Relaxed point defects in Ga8SbAs7 (F-43m)

Each is one defect in a periodic cell, named by the atoms that it adds and removes. Nearby atoms may have rearranged, and its site needn't be the most stable one. Unless it was free, the lattice is the bulk crystal's, which may come from another functional.

One interstitial As atom (As29Ga32Sb4, charge -3), loosely relaxed in r2SCAN:
65
Lattice="0 11.4559 0 -11.4559 0 0 0 0 11.4559" pbc="T T T"
As -5.718 0.007 0.009
Sb -5.749 5.7 0.021
As -0.051 5.675 0.049
Sb -0.023 11.43 0.024
Ga -4.243 1.474 1.435
Ga -10.044 7.135 1.423
Ga -7.166 10.014 1.417
Ga -9.897 1.456 1.462
Ga -1.525 4.205 1.519
Ga -7.38 4.261 1.462
Ga -4.27 7.283 1.462
Ga -1.461 9.794 1.461
As -5.987 2.926 2.799
As -2.796 11.188 2.798
As -2.946 2.776 2.947
As -11.23 2.866 2.858
As -8.611 5.795 2.872
As -2.861 5.951 2.861
As -11.383 8.569 2.874
As -5.769 8.595 2.859
As -8.584 11.412 2.859
Ga -7.267 1.5 4.219
Ga -1.435 1.477 4.246
Ga -4.243 4.286 4.249
Ga -4.222 9.908 4.219
Ga -9.895 4.262 4.264
Ga -7.146 7.157 4.298
Ga -1.459 7.284 4.266
Ga -10.022 10.036 4.299
As -0.009 0.008 5.718
Sb -5.67 0.05 5.671
As -5.717 5.717 5.716
Sb -0.021 5.701 5.75
As -8.574 8.606 5.726
As -8.583 2.863 5.763
As -2.86 8.594 5.765
As -2.802 2.921 5.993
Ga -10.021 1.426 7.144
Ga -4.299 7.159 7.145
Ga -7.167 4.307 7.161
Ga -9.97 7.211 7.195
Ga -7.163 10.018 7.162
Ga -1.42 10.014 7.162
Ga -4.225 1.5 7.274
Ga -1.462 4.26 7.38
As -11.383 2.849 8.611
As -5.772 2.865 8.583
As -8.601 5.73 8.6
As -2.874 5.795 8.609
As -11.451 8.579 8.6
As -5.726 8.607 8.574
As -2.859 11.41 8.584
As -8.575 11.454 8.574
Ga -1.461 1.455 9.894
Ga -4.267 4.261 9.891
Ga -7.147 1.426 10.023
Ga -10.045 4.3 10.045
Ga -1.426 7.136 10.044
Ga -7.193 7.21 9.968
Ga -9.971 9.986 9.969
Ga -4.299 10.035 10.023
As -2.861 2.862 11.226
As -8.613 2.849 11.386
As -8.601 8.579 11.447
As -2.877 8.567 11.386

One interstitial As atom (As29Ga32Sb4, charge +2, atomic moments summing to 0.6 μB), loosely relaxed in r2SCAN:
65
Lattice="0 11.4559 0 -11.4559 0 0 0 0 11.4559" pbc="T T T"
As -2.844 2.83 0.023
As -0.009 5.729 0.007
As -8.618 8.616 0.015
Ga -7.341 4.052 1.34
Ga -4.265 1.358 1.408
Ga -1.411 4.275 1.424
Ga -10.068 7.192 1.409
Ga -4.177 7.302 1.427
Ga -7.19 10.057 1.424
Ga -10.027 1.437 1.526
Ga -1.472 9.975 1.492
As -5.882 5.631 2.794
As -8.609 0.001 2.883
As -5.714 2.787 2.861
As -11.454 2.864 2.883
As -8.621 5.734 2.859
As -2.857 5.714 2.869
As -5.741 8.642 2.878
As -0.017 8.591 2.874
As -2.846 11.435 2.875
Ga -1.411 1.406 4.308
Ga -7.246 1.467 4.284
Ga -9.967 4.209 4.287
Ga -1.487 7.229 4.27
Ga -10.06 10.042 4.307
Ga -4.211 9.984 4.285
Ga -4.212 4.22 4.418
Ga -7.223 7.286 4.442
Sb -0.005 5.726 5.73
Sb -5.728 11.451 5.743
As -0.007 11.452 5.744
As -2.822 2.794 5.792
As -8.593 2.854 5.769
As -5.736 5.724 5.788
As -8.675 8.645 5.806
As -2.86 8.59 5.762
Ga -10.041 1.416 7.17
Ga -4.257 1.455 7.248
Ga -1.476 4.239 7.227
Ga -7.177 4.285 7.204
Ga -4.287 7.166 7.202
Ga -7.215 9.981 7.236
Ga -1.426 10.032 7.175
Ga -10.015 7.198 7.25
As -5.728 2.855 8.61
As -0.015 2.852 8.59
As -8.611 5.729 8.611
As -2.864 5.72 8.611
As -5.735 8.585 8.611
As -0.013 8.595 8.609
As -8.604 11.444 8.592
As -2.866 11.447 8.605
Ga -7.153 1.384 9.999
Ga -1.485 1.474 9.969
Ga -4.189 4.175 9.974
Ga -10.078 4.303 10.002
Ga -1.419 7.146 10.023
Ga -7.278 7.26 9.972
Ga -9.982 9.976 9.97
Ga -4.31 10.035 10.017
As -8.715 2.742 11.367
Sb -5.746 5.707 11.4
As -2.823 8.635 11.411
Sb -0.014 11.445 11.449
As -5.733 11.44 11.452

One interstitial As atom (As29Ga32Sb4, charge -2, atomic moments summing to 0.6 μB), relaxed in r2SCAN:
65
Lattice="0 11.4559 0 -11.4559 0 0 0 0 11.4559" pbc="T T T"
Sb -5.726 5.719 0.002
As -0.051 5.684 0.038
Sb -0.012 11.437 0.009
Ga -4.215 1.425 1.345
Ga -1.573 4.234 1.449
Ga -10.037 7.124 1.425
Ga -7.187 10.023 1.426
Ga -9.944 1.465 1.482
Ga -7.307 4.281 1.47
Ga -4.28 7.292 1.474
Ga -1.424 9.822 1.476
As -5.9 2.916 2.81
As -2.806 11.215 2.809
As -3.001 2.791 2.88
As -11.357 2.863 2.859
As -8.61 5.763 2.874
As -2.866 5.943 2.867
As -11.362 8.57 2.88
As -5.78 8.607 2.864
As -8.585 11.447 2.866
Ga -7.226 1.498 4.233
Ga -4.23 9.911 4.236
Ga -1.471 1.427 4.306
Ga -9.947 4.247 4.254
Ga -4.229 4.325 4.315
Ga -7.159 7.156 4.306
Ga -1.452 7.287 4.263
Ga -9.996 10.036 4.311
Sb -5.678 0.032 5.696
As -8.588 2.863 5.73
As -5.731 5.73 5.736
Sb -0.014 5.715 5.746
As -8.57 8.602 5.746
As -11.452 11.448 5.732
As -2.855 8.594 5.758
As -2.815 2.903 5.963
Ga -9.994 1.417 7.138
Ga -4.296 7.169 7.147
Ga -7.189 4.303 7.15
Ga -9.97 7.21 7.209
Ga -7.161 10.001 7.193
Ga -1.419 10.002 7.163
Ga -4.235 1.486 7.282
Ga -1.438 4.255 7.355
As -11.358 2.85 8.597
As -5.791 2.863 8.571
As -8.6 5.729 8.605
As -2.864 5.788 8.588
As -11.453 8.579 8.604
As -5.713 8.601 8.591
As -8.572 11.449 8.587
As -2.851 11.407 8.58
Ga -1.435 1.452 9.864
Ga -4.281 4.269 9.853
Ga -7.163 1.432 10.037
Ga -1.43 7.143 10.042
Ga -7.198 7.213 9.969
Ga -9.968 9.976 9.971
Ga -4.287 10.031 10.031
Ga -10.034 4.302 10.055
As -2.865 2.859 11.168
As -8.606 2.863 11.439
As -2.864 8.58 11.418
As -8.601 8.576 11.451
As -5.736 11.444 11.452

One interstitial Sb atom (As28Ga32Sb5, charge +1), relaxed in r2SCAN:
65
Lattice="0 11.4559 0 -11.4559 0 0 0 0 11.4559" pbc="T T T"
Sb -11.437 0.02 0.015
Sb -5.725 5.731 -0.001
As -0.015 5.708 0.036
As -5.746 11.44 0.041
As -8.554 2.899 0.072
Ga -4.148 7.293 1.289
Ga -1.403 4.171 1.37
Ga -10.083 7.142 1.448
Ga -7.289 10.05 1.368
Ga -4.314 1.381 1.451
Ga -9.958 1.497 1.496
Ga -1.435 10.022 1.538
Ga -7.16 4.296 1.574
As -2.722 5.684 2.825
As -5.762 8.743 2.826
As -2.857 0.006 2.897
As -5.74 2.78 2.882
As -0.015 2.818 2.875
As -8.69 5.707 2.875
As 0.001 8.597 2.898
As -8.636 11.442 2.876
As -5.05 6.435 3.654
Ga -7.237 1.426 4.26
Ga -1.408 1.388 4.336
Ga -4.195 4.05 4.296
Ga -10.035 4.213 4.263
Ga -7.42 7.243 4.29
Ga -1.467 7.213 4.267
Ga -10.065 10.043 4.335
Ga -4.24 10.003 4.271
As -8.688 2.765 5.719
As -2.889 8.57 5.73
Sb -5.727 0.002 5.763
As -2.779 2.8 5.819
Sb -0.003 5.729 5.758
As -8.651 8.672 5.817
As -0.028 11.424 5.773
Sb -5.756 5.682 6.036
Ga -10.077 1.375 7.21
Ga -9.982 7.199 7.25
Ga -1.466 9.988 7.158
Ga -4.256 1.476 7.254
Ga -7.381 4.08 7.294
Ga -1.446 4.256 7.279
Ga -7.195 10.005 7.279
Ga -4.188 7.265 7.364
As -8.602 0.004 8.646
As -11.449 2.849 8.648
As -0.012 8.585 8.595
As -2.872 11.441 8.596
As -5.748 2.815 8.653
As -8.645 5.709 8.654
As -2.814 5.723 8.686
As -5.729 8.639 8.687
Ga -1.496 1.451 9.975
Ga -4.255 4.23 9.985
Ga -7.225 7.2 9.984
Ga -10.004 9.962 9.975
Ga -7.177 1.418 10.103
Ga -10.036 4.275 10.104
Ga -1.372 7.146 10.059
Ga -4.308 10.081 10.064
As -2.901 2.802 11.445
As -8.656 8.552 11.444
As -2.755 8.697 11.416

One interstitial Sb atom (As28Ga32Sb5, charge +3), relaxed in r2SCAN:
65
Lattice="0 11.4559 0 -11.4559 0 0 0 0 11.4559" pbc="T T T"
As -5.723 0.003 0
As -2.843 2.845 0
As -11.454 5.73 0
As -8.614 8.615 0.003
Ga -7.387 4.095 1.277
Ga -4.076 7.4 1.286
Ga -4.258 1.404 1.398
Ga -1.397 4.26 1.397
Ga -10.055 7.194 1.398
Ga -7.194 10.061 1.397
Ga -10.014 1.442 1.511
Ga -1.437 10.018 1.496
Sb -5.72 5.696 2.797
As -8.604 0 2.87
As -5.732 2.816 2.872
As -0.002 2.851 2.869
As -8.639 5.73 2.872
As -2.817 5.727 2.861
As -5.729 8.639 2.857
As -0.002 8.602 2.863
As -2.853 11.454 2.862
Ga -1.398 1.392 4.299
Ga -7.27 1.476 4.284
Ga -9.983 4.195 4.274
Ga -1.473 7.265 4.276
Ga -4.199 9.985 4.267
Ga -10.056 10.051 4.3
Ga -4.127 4.16 4.51
Ga -7.28 7.314 4.489
Sb -0.002 5.726 5.707
As -11.452 11.453 5.735
Sb -5.73 11.453 5.707
As -2.756 2.752 5.845
As -8.609 2.855 5.764
As -5.724 5.728 5.824
As -2.857 8.606 5.752
As -8.689 8.687 5.831
Ga -10.04 1.415 7.171
Ga -4.268 1.437 7.234
Ga -1.433 4.249 7.24
Ga -7.189 4.266 7.202
Ga -10.012 7.191 7.227
Ga -4.259 7.194 7.206
Ga -7.206 10.015 7.234
Ga -1.417 10.038 7.159
As -2.854 0.003 8.584
As -5.723 2.846 8.596
As -11.454 2.853 8.596
As -8.609 5.734 8.594
As -2.842 5.726 8.596
As -11.449 8.602 8.581
As -5.73 8.611 8.595
As -8.601 11.453 8.593
Ga -4.173 4.176 9.933
Ga -7.284 7.286 9.934
Ga -7.149 1.386 9.993
Ga -1.481 1.48 9.959
Ga -10.066 4.307 9.993
Ga -1.377 7.145 9.984
Ga -9.977 9.976 9.959
Ga -4.311 10.075 9.986
As -8.717 2.738 11.341
Sb -5.731 5.727 11.319
As -2.736 8.718 11.328
Sb -11.453 0.004 11.432

One interstitial Sb atom (As28Ga32Sb5, charge -1), loosely relaxed in r2SCAN:
65
Lattice="0 11.4559 0 -11.4559 0 0 0 0 11.4559" pbc="T T T"
Sb -11.447 0.054 0.022
Ga -6.836 9.83 1.301
Ga -4.251 1.406 1.374
Ga -10.067 1.794 1.44
Ga -7.187 4.257 1.441
Ga -1.574 4.373 1.375
Ga -10.057 7.104 1.409
Ga -4.214 7.196 1.427
Ga -1.452 9.936 1.48
Sb -9.065 10.524 2.158
As -5.647 2.893 2.775
As -0.187 3.047 2.819
As -8.595 5.69 2.85
As -2.978 5.694 2.834
As -2.854 11.433 2.832
As -0.165 8.39 2.884
As -5.609 8.498 2.889
As -9.223 1.183 3.634
Ga -1.415 1.421 4.248
Ga -9.976 4.21 4.247
Ga -1.619 7.082 4.246
Ga -4.194 9.953 4.241
Ga -7.065 1.698 4.275
Ga -4.304 4.259 4.294
Ga -7.146 7.107 4.284
Ga -10.133 9.724 4.366
As -2.869 2.825 5.709
As -5.72 5.69 5.731
Sb -0.023 5.711 5.724
As -2.858 8.565 5.738
As -11.44 11.402 5.683
Sb -5.765 11.427 5.655
As -8.534 2.992 5.844
As -8.567 8.492 5.78
Ga -9.991 1.416 7.108
Ga -4.303 7.14 7.134
Ga -1.419 10.033 7.124
Ga -4.286 1.451 7.15
Ga -1.485 4.201 7.2
Ga -10.015 7.194 7.233
Ga -7.217 9.956 7.194
Ga -7.155 4.372 7.257
As -2.891 11.439 8.515
As -5.729 2.842 8.571
As -0.01 2.806 8.564
As -8.642 5.724 8.604
As -2.867 5.704 8.559
As -5.729 8.571 8.559
As -0.009 8.615 8.593
As -8.597 11.422 8.578
Ga -1.519 1.421 9.922
Ga -4.246 4.213 9.931
Ga -7.225 7.155 9.899
Ga -7.146 1.38 9.99
Ga -10.053 4.255 9.991
Ga -1.422 7.139 9.983
Ga -9.964 9.961 10.009
Ga -4.251 9.986 9.951
As -8.543 2.886 11.382
As -2.868 2.852 11.389
Sb -5.71 5.728 11.395
As -0.029 5.693 11.413
As -8.559 8.491 11.398
As -2.831 8.587 11.417
As -5.64 11.428 11.37

One interstitial Sb atom (As28Ga32Sb5, charge -3), loosely relaxed in r2SCAN:
65
Lattice="0 11.4559 0 -11.4559 0 0 0 0 11.4559" pbc="T T T"
As -5.726 11.393 0.028
Sb -0.057 11.386 0.035
Sb -5.719 5.659 0.052
As -2.884 8.589 0.053
Ga -7.976 4.678 0.903
Ga -9.502 6.534 1.13
Ga -4.226 1.283 1.446
Ga -1.434 4.308 1.436
Ga -9.987 1.446 1.454
Ga -4.236 7.167 1.535
Ga -7.177 9.97 1.469
Ga -1.487 9.906 1.617
As -4.871 3.412 2.277
As -11.315 8.548 2.786
As -11.411 2.884 2.87
As -2.714 5.854 2.931
As -5.715 8.565 2.919
As -8.612 11.435 2.867
As -2.829 11.428 2.932
Sb -7.158 4.03 3.254
As -9.311 6.51 3.559
Ga -7.394 1.621 4.213
Ga -1.363 1.426 4.324
Ga -4.062 4.31 4.346
Ga -1.377 7.4 4.257
Ga -10.041 9.976 4.307
Ga -4.256 9.982 4.301
Ga -10.031 4.266 4.387
Ga -7.119 7.112 4.387
Sb -5.772 0.133 5.635
As -2.774 2.839 5.798
As -5.665 5.662 5.777
Sb -0.113 5.763 5.84
As -8.549 8.65 5.803
As -2.88 8.601 5.782
As -11.444 11.413 5.761
As -8.738 2.799 5.935
Ga -4.239 1.476 7.205
Ga -7.196 4.282 7.207
Ga -4.312 7.132 7.207
Ga -9.955 7.221 7.23
Ga -1.44 10.012 7.195
Ga -7.218 10.083 7.199
Ga -10.108 1.366 7.273
Ga -1.549 4.278 7.305
As -5.706 8.667 8.532
As -5.71 2.84 8.611
As -0.091 2.834 8.566
As -8.578 5.748 8.637
As -0.017 8.568 8.639
As -2.884 11.438 8.608
As -2.917 5.737 8.687
As -8.615 11.412 8.656
Ga -10.11 4.236 9.931
Ga -7.12 1.35 10
Ga -1.467 1.44 9.967
Ga -4.23 4.179 10.044
Ga -7.079 7.239 9.953
Ga -9.978 9.91 10.045
Ga -4.299 9.989 10.049
Ga -1.464 7.148 10.087
As -8.698 2.71 11.241
As -0.02 5.679 11.404
As -2.798 2.777 11.452
As -8.542 8.525 11.453

One interstitial Sb atom (As28Ga32Sb5, charge +2, atomic moments summing to 0.6 μB), loosely relaxed in r2SCAN:
65
Lattice="0 11.4559 0 -11.4559 0 0 0 0 11.4559" pbc="T T T"
As -2.848 2.833 0.008
As -8.625 8.61 0.009
Ga -7.356 4.111 1.293
Ga -4.111 7.353 1.312
Ga -4.263 1.362 1.402
Ga -1.394 4.253 1.401
Ga -10.096 7.19 1.402
Ga -7.201 10.062 1.401
Ga -10.003 1.451 1.508
Ga -1.446 10.008 1.494
As -5.698 2.792 2.845
Sb -5.745 5.686 2.847
As -8.666 5.754 2.842
As -5.73 8.653 2.848
As -8.6 0.011 2.868
As -11.444 2.854 2.868
As -2.799 5.727 2.85
As -0.01 8.614 2.868
As -2.841 11.445 2.867
Ga -1.392 1.396 4.295
Ga -7.244 1.482 4.263
Ga -9.977 4.216 4.261
Ga -1.474 7.259 4.275
Ga -4.202 9.982 4.27
Ga -10.054 10.058 4.296
Ga -4.129 4.166 4.49
Ga -7.286 7.313 4.469
Sb -5.727 0.002 5.709
As -8.595 2.865 5.745
Sb 0.001 5.731 5.711
As -11.452 11.455 5.736
As -2.757 2.758 5.837
As -5.711 5.745 5.829
As -2.856 8.604 5.757
As -8.687 8.689 5.826
Ga -10.031 1.423 7.158
Ga -4.263 1.437 7.237
Ga -7.179 4.277 7.194
Ga -1.435 4.254 7.239
Ga -10.014 7.195 7.232
Ga -4.267 7.189 7.22
Ga -7.203 10.017 7.233
Ga -1.42 10.036 7.164
As -8.602 0.001 8.589
As -2.854 0.001 8.59
As -11.452 2.853 8.592
As -5.72 2.851 8.59
As -8.604 5.736 8.589
As -2.844 5.725 8.599
As -11.452 8.601 8.587
As -5.732 8.612 8.599
Ga -4.178 4.175 9.942
Ga -7.285 7.281 9.941
Ga -7.148 1.391 9.99
Ga -1.48 1.481 9.964
Ga -10.062 4.308 9.99
Ga -1.397 7.147 9.993
Ga -9.976 9.977 9.962
Ga -4.309 10.057 9.995
As -8.698 2.757 11.348
Sb -5.725 5.734 11.317
Sb -11.45 0.007 11.441
As -0.01 5.727 11.44
As -2.761 8.694 11.356
As -5.727 11.447 11.441

One interstitial Ga atom (As28Ga33Sb4, charge +3), loosely relaxed in r2SCAN:
65
Lattice="0 11.4559 0 -11.4559 0 0 0 0 11.4559" pbc="T T T"
As -5.751 11.452 0.001
As -2.881 2.883 0.068
Ga -1.418 1.332 1.385
Ga -9.877 1.457 1.432
Ga -10.043 7.184 1.42
Ga -7.178 10.038 1.421
Ga -4.463 1.466 1.479
Ga -7.212 4.266 1.48
Ga -1.47 4.46 1.457
Ga -4.246 7.216 1.473
Ga -1.466 9.919 1.476
As -8.594 5.754 2.829
As -5.772 8.561 2.826
As -2.943 0.035 2.949
As -5.785 2.914 2.918
As -0.092 2.855 2.855
As -2.912 5.784 2.912
As -11.451 8.605 2.893
As -8.599 11.444 2.884
Ga -7.213 1.462 4.251
Ga -9.848 4.265 4.264
Ga -4.324 4.328 4.327
Ga -7.172 7.153 4.312
Ga -1.474 7.214 4.252
Ga -4.315 9.803 4.303
Ga -10.029 10.033 4.319
Ga -1.48 1.46 4.466
As -8.571 2.836 5.74
Sb -11.449 5.676 5.678
As -5.742 5.748 5.742
As -8.595 8.595 5.723
Sb -5.705 11.44 5.709
As -2.916 2.913 5.789
As -2.834 8.566 5.765
As 0 11.451 5.754
Ga -7.157 4.31 7.148
Ga -10.041 1.435 7.157
Ga -4.245 1.462 7.221
Ga -1.48 4.264 7.218
Ga -9.949 7.158 7.158
Ga -4.311 7.155 7.173
Ga -7.2 9.957 7.203
Ga -1.425 10.038 7.174
As -0.004 8.53 8.531
As -8.566 0.026 8.566
As -5.752 2.836 8.56
As -11.432 2.907 8.586
As -8.584 5.722 8.585
As -2.834 5.753 8.594
As -5.722 8.595 8.6
As -2.874 11.449 8.612
Ga -4.281 4.264 9.842
Ga -9.805 9.782 9.784
Ga -1.423 1.467 9.894
Ga -7.156 1.436 10.041
Ga -10.022 4.328 10.029
Ga -7.163 7.165 9.957
Ga -1.423 7.181 10.044
Ga -4.317 10.035 10.032
Sb -11.302 11.331 11.324
As -8.58 2.905 11.44
Sb -5.681 5.683 11.45
As -8.547 8.542 11.45
As -11.45 5.76 11.451
As -2.887 8.611 11.454

One interstitial Ga atom (As28Ga33Sb4, charge +1), relaxed in r2SCAN:
65
Lattice="0 11.4559 0 -11.4559 0 0 0 0 11.4559" pbc="T T T"
Ga -4.275 1.398 1.41
Ga -7.287 4.146 1.353
Ga -1.4 4.272 1.407
Ga -10.041 7.159 1.405
Ga -4.143 7.289 1.358
Ga -7.16 10.041 1.404
Ga -9.976 1.459 1.479
Ga -1.45 9.981 1.483
As -8.615 5.714 2.847
Ga -5.724 5.696 2.841
As -5.715 8.615 2.844
As -11.439 2.846 2.852
As -5.721 2.821 2.854
As -2.822 5.716 2.851
As -11.448 8.587 2.857
As -2.845 11.442 2.856
As -8.59 11.45 2.851
Ga -7.223 1.468 4.248
Ga -9.971 4.219 4.247
Ga -1.468 7.22 4.249
Ga -4.22 9.972 4.247
Ga -1.399 1.403 4.287
Ga -10.038 10.041 4.289
Ga -4.192 4.197 4.398
Ga -7.227 7.235 4.381
As -8.587 2.853 5.731
Sb -11.442 5.727 5.718
As -2.858 8.582 5.731
As -11.449 11.448 5.722
Sb -5.718 11.449 5.716
As -2.782 2.795 5.784
As -5.712 5.719 5.771
As -8.635 8.648 5.769
Ga -10.02 1.415 7.149
Ga -1.416 10.019 7.144
Ga -4.237 1.451 7.215
Ga -1.439 4.239 7.22
Ga -7.15 4.276 7.165
Ga -9.977 7.205 7.214
Ga -4.274 7.152 7.182
Ga -7.198 9.986 7.216
As -11.444 2.848 8.585
As -5.71 2.841 8.581
As -8.589 5.722 8.574
As -2.839 5.711 8.59
As -11.445 8.588 8.58
As -5.72 8.589 8.585
As -8.589 11.441 8.581
As -2.851 11.443 8.58
Ga -4.2 4.195 9.944
Ga -7.232 7.226 9.944
Ga -7.147 1.397 9.989
Ga -1.475 1.471 9.957
Ga -10.039 4.298 9.99
Ga -1.398 7.144 9.995
Ga -9.966 9.965 9.963
Ga -4.3 10.039 9.996
As -8.647 2.793 11.368
As -11.451 5.72 11.438
Sb -5.715 5.712 11.372
As -8.591 8.589 11.449
As -2.79 8.65 11.381
Sb -11.448 11.45 11.442
As -5.717 11.451 11.437
As -2.844 2.839 11.451

One interstitial Ga atom (As28Ga33Sb4, charge +2, atomic moments summing to 0.7 μB), loosely relaxed in r2SCAN:
65
Lattice="0 11.4559 0 -11.4559 0 0 0 0 11.4559" pbc="T T T"
As -8.562 8.561 0.003
Ga -1.432 1.388 1.417
Ga -1.445 4.41 1.435
Ga -10.031 7.162 1.426
Ga -7.162 10.031 1.425
Ga -4.438 1.441 1.458
Ga -9.891 1.472 1.464
Ga -7.214 4.261 1.479
Ga -4.245 7.21 1.475
Ga -1.476 9.908 1.478
As -8.588 5.74 2.847
As -5.752 8.566 2.839
As -5.768 2.9 2.898
As -0.009 2.879 2.897
As -2.888 5.757 2.889
As -11.444 8.587 2.881
As -8.585 11.44 2.88
As -2.935 11.434 2.936
Ga -7.212 1.474 4.247
Ga -1.475 7.21 4.247
Ga -9.881 4.275 4.295
Ga -4.314 4.319 4.315
Ga -7.165 7.152 4.305
Ga -4.314 9.849 4.31
Ga -10.023 10.023 4.31
Ga -1.459 1.437 4.436
Sb -5.723 -0.001 5.724
As -8.569 2.846 5.743
Sb -11.449 5.712 5.712
As -5.736 5.74 5.735
As -8.59 8.59 5.728
As -2.841 8.568 5.75
As -11.442 11.444 5.75
As -2.896 2.9 5.768
Ga -10.03 1.433 7.157
Ga -4.245 1.473 7.214
Ga -7.155 4.305 7.152
Ga -1.479 4.261 7.215
Ga -9.962 7.188 7.188
Ga -4.305 7.153 7.164
Ga -7.203 9.964 7.203
Ga -1.426 10.031 7.16
As -8.573 0.018 8.573
As -5.747 2.844 8.565
As -11.438 2.89 8.582
As -8.584 5.729 8.585
As -2.847 5.742 8.586
As -5.727 8.591 8.591
As -0.003 8.56 8.559
As -2.876 11.441 8.588
Ga -9.843 9.831 9.84
Ga -1.461 1.476 9.894
Ga -4.307 4.283 9.871
Ga -7.158 1.434 10.031
Ga -10.018 4.316 10.02
Ga -7.19 7.192 9.962
Ga -1.426 7.162 10.031
Ga -4.309 10.024 10.024
As -8.581 2.889 11.441
As -11.443 5.747 11.443
As -2.879 8.587 11.444
Sb -11.348 11.356 11.354
As -5.75 11.444 11.442
As -2.908 2.886 11.454
Sb -5.714 5.716 11.45

Sb in place of one Ga atom (As28Ga31Sb5, charge +1, atomic moments summing to 0.6 μB), relaxed in r2SCAN:
64
Lattice="0 11.4559 0 -11.4559 0 0 0 0 11.4559" pbc="T T T"
As -2.88 2.871 -0.001
As -8.584 8.575 0
As -2.859 8.596 0.002
Ga -4.305 1.425 1.424
Ga -1.514 4.383 1.398
Ga -10.03 7.15 1.424
Ga -7.073 9.941 1.398
Sb -9.95 1.505 1.528
Ga -7.175 4.279 1.508
Ga -4.241 7.214 1.484
Ga -1.502 9.953 1.531
As -2.879 0 2.87
As -5.726 2.858 2.865
As -8.597 5.728 2.865
As -2.895 5.757 2.878
As -5.698 8.56 2.878
As 0.001 8.576 2.871
As -0.189 3.033 2.957
As -8.423 11.267 2.957
Ga -1.483 1.415 4.335
Ga -7.177 1.481 4.264
Ga -9.975 4.278 4.264
Ga -4.305 4.3 4.304
Ga -7.156 7.151 4.304
Ga -1.493 7.211 4.251
Ga -10.04 9.973 4.335
Ga -4.244 9.962 4.251
As 0 -0.001 5.714
As -8.597 2.858 5.706
As -2.886 2.868 5.745
As -5.73 5.726 5.726
Sb -0.011 5.736 5.738
As -8.587 8.569 5.745
As -2.863 8.592 5.733
Sb -5.718 11.444 5.738
Ga -10.029 1.426 7.138
Ga -7.159 4.296 7.139
Ga -4.246 1.471 7.214
Ga -1.494 4.248 7.208
Ga -9.984 7.21 7.214
Ga -4.302 7.153 7.156
Ga -7.206 9.962 7.208
Ga -1.425 10.03 7.152
As -2.861 -0.001 8.588
As -5.715 2.874 8.566
As -0.001 2.862 8.573
As -8.582 5.74 8.566
As -2.863 5.731 8.594
As -5.724 8.592 8.594
As 0 8.594 8.588
As -8.593 11.454 8.573
Ga -1.515 1.529 9.94
Ga -9.926 9.94 9.941
Ga -7.111 1.395 9.965
Ga -4.248 4.247 9.961
Ga -10.059 4.344 9.966
Ga -7.208 7.208 9.96
Ga -1.428 7.162 10.026
Ga -4.293 10.028 10.027
As -8.479 2.976 11.316
Sb -5.717 5.739 11.445
As -0.002 5.732 11.448
Sb -0.084 11.371 11.357
As -5.723 11.453 11.449
